Tetragonal Y2PdAg from first principles

Y2PdAg was derived from Sc2PdAg (P4/mmm; itself a constructed crystal) by replacing Sc by Lu, then replacing Lu by Y.

Our DFT code relaxed the cell in PBEsol, with our DFT code's soft PAW datasets, plane waves to 420 eV, Gaussian smearing of 0.1 eV. A copy was also relaxed with the machine-learned potential MACE-MPA-0 and r2SCAN (VASP).

Computing times, on virtual CPUs of a shared Intel Xeon server
Method | k-points | One run
PBEsol (our DFT code) | 11×11×6 | 39 s on 1 CPU
r2SCAN (VASP) | 11×11×6 | not given
OFR2 (VASP) | 11×11×6 | not given
MACE-MPA-0 | n/a | under 1 s on 1 CPU
One run is the wall time to compute the 4-atom cell from scratch, at fixed geometry with those k-points, plus any analysis of its bands, orbitals and charges, which differs between methods.

The Fermi velocity is from interpolated bands, which at times puts it 10 to 20% too low. The density of states is a broadened average over interpolated bands, and can be 20% or more from the value at the Fermi level itself.

Property | Method and value
Formation energy (eV/atom) | PBEsol gives −0.601, MACE-MPA-0 gives −0.618, r2SCAN gives −0.631
Volume per atom (Å³) | PBEsol gives 21.88, MACE-MPA-0 gives 23.14, r2SCAN gives 22.62
Bulk modulus (GPa) | MACE-MPA-0 gives 71
Density of states at E_F (states/eV per atom) | PBEsol gives 0.70, r2SCAN gives 0.64
Highest phonon at Γ (cm⁻¹) | PBEsol gives 174, MACE-MPA-0 gives 135, r2SCAN gives 171
Mean Fermi velocity (10⁵ m/s) | PBEsol gives 5.6, r2SCAN gives 6.2

It has no band gap in PBEsol, and the states at the Fermi level are mainly Y d. With 15×15×8 k-points in place of 11×11×6, PBEsol gives a density of states at E_F of 0.76 states/eV per atom.

At 0 K, PBEsol finds no imaginary vibration at the zone centre.

The crystal is tetragonal (P4/mmm). Its primitive cell in POSCAR format:
Y2PdAg
1.0
2.4873 0 2.4873
2.4873 0 -2.4873
0 7.0724 0
Y Pd Ag
2 1 1
Direct
0 0 0.2399
0 0 0.7601
0.5 0.5 0
0.5 0.5 0.5